Relaxed crystal structures

Ta2CuN (P63/mmc), relaxed in r2SCAN:
{"group": "P6_3/mmc", "cell": {"a": 3.092, "c": 12.976}, "sites": [["Ta", "4f", "1/3", "2/3", 0.0923], ["Cu", "2d", "1/3", "2/3", 0.75], ["N", "2a", 0, 0, 0]]}

Ta2Cu2CS2 (P-3m1), relaxed in r2SCAN:
{"group": "P-3m1", "cell": {"a": 3.277, "c": 10.692}, "sites": [["C", "1a", 0, 0, 0], ["Ta", "2d", "1/3", "2/3", 0.1064], ["S", "2d", "2/3", "1/3", 0.2638], ["Cu", "2d", "1/3", "2/3", 0.4232]]}

Ni2Cu4C (P-3m1), relaxed in r2SCAN:
{"group": "P-3m1", "cell": {"a": 2.505, "c": 27.084}, "sites": [["C", "2d", "1/3", "2/3", 0.0015], ["Ni", "2d", "1/3", "2/3", 0.0838], ["Ni", "2c", 0, 0, 0.1559], ["Cu", "2d", "2/3", "1/3", 0.2317], ["Cu", "2d", "1/3", "2/3", 0.3084], ["Cu", "2c", 0, 0, 0.3851], ["Cu", "2d", "2/3", "1/3", 0.4617]]}

Co3Cu5C (P-3m1), relaxed in r2SCAN:
{"group": "P-3m1", "cell": {"a": 2.505, "c": 35.284}, "sites": [["C", "2d", "1/3", "2/3", -0.0006], ["Co", "2d", "1/3", "2/3", 0.065], ["Co", "2c", 0, 0, 0.1199], ["Co", "2d", "1/3", "2/3", 0.1756], ["Cu", "2c", 0, 0, 0.2349], ["Cu", "2d", "2/3", "1/3", 0.2938], ["Cu", "2d", "1/3", "2/3", 0.3528], ["Cu", "2c", 0, 0, 0.4117], ["Cu", "2d", "2/3", "1/3", 0.4706]]}

Co3Cu5C (P-3m1), no spin, relaxed in r2SCAN:
{"group": "P-3m1", "cell": {"a": 2.488, "c": 34.879}, "sites": [["C", "2d", "1/3", "2/3", 0.0035], ["Co", "2d", "1/3", "2/3", 0.0628], ["Co", "2c", 0, 0, 0.1174], ["Co", "2d", "1/3", "2/3", 0.1717], ["Cu", "2c", 0, 0, 0.2307], ["Cu", "2d", "2/3", "1/3", 0.2905], ["Cu", "2d", "1/3", "2/3", 0.3504], ["Cu", "2c", 0, 0, 0.4102], ["Cu", "2d", "2/3", "1/3", 0.4701]]}

Ni5Cu10C2 (P-3m1), relaxed in r2SCAN:
{"group": "P-3m1", "cell": {"a": 2.503, "c": 33.17}, "sites": [["C", "2d", "1/3", "2/3", 0.0023], ["Ni", "2d", "1/3", "2/3", 0.0672], ["Cu", "2c", 0, 0, 0.1285], ["Cu", "2d", "2/3", "1/3", 0.191], ["Cu", "2d", "1/3", "2/3", 0.2536], ["Cu", "2c", 0, 0, 0.3162], ["Cu", "2d", "2/3", "1/3", 0.3789], ["Ni", "2d", "1/3", "2/3", 0.4405], ["Ni", "1b", 0, 0, 0.5]]}

Ni5Cu10BN (P3m1), relaxed in r2SCAN:
{"group": "P3m1", "cell": {"a": 2.514, "c": 33.03}, "sites": [["Ni", "1a", 0, 0, 0], ["Ni", "1a", 0, 0, 0.1197], ["Ni", "1a", 0, 0, 0.4934], ["Ni", "1a", 0, 0, 0.6258], ["Ni", "1b", "1/3", "2/3", 0.0599], ["Cu", "1a", 0, 0, 0.3068], ["Cu", "1a", 0, 0, 0.8126], ["Cu", "1b", "1/3", "2/3", 0.2441], ["Cu", "1b", "1/3", "2/3", 0.4322], ["Cu", "1b", "1/3", "2/3", 0.6871], ["Cu", "1b", "1/3", "2/3", 0.8754], ["Cu", "1c", "2/3", "1/3", 0.1814], ["Cu", "1c", "2/3", "1/3", 0.3694], ["Cu", "1c", "2/3", "1/3", 0.7499], ["Cu", "1c", "2/3", "1/3", 0.9383], ["B", "1c", "2/3", "1/3", 0.5528], ["N", "1a", 0, 0, 0.5588]]}

Ni5Cu10C2 (P3m1), relaxed in r2SCAN:
{"group": "P3m1", "cell": {"a": 2.503, "c": 33.179}, "sites": [["C", "1b", "1/3", "2/3", 0.0023], ["C", "1c", "2/3", "1/3", 0.9976], ["Ni", "1b", "1/3", "2/3", 0.0667], ["Cu", "1a", 0, 0, 0.1279], ["Cu", "1c", "2/3", "1/3", 0.1905], ["Cu", "1b", "1/3", "2/3", 0.253], ["Cu", "1a", 0, 0, 0.3157], ["Cu", "1c", "2/3", "1/3", 0.3783], ["Ni", "1b", "1/3", "2/3", 0.4399], ["Ni", "1a", 0, 0, 0.4994], ["Ni", "1c", "2/3", "1/3", 0.5589], ["Cu", "1a", 0, 0, 0.6208], ["Cu", "1b", "1/3", "2/3", 0.6834], ["Cu", "1c", "2/3", "1/3", 0.746], ["Cu", "1a", 0, 0, 0.8086], ["Cu", "1b", "1/3", "2/3", 0.8712], ["Ni", "1c", "2/3", "1/3", 0.9324]]}
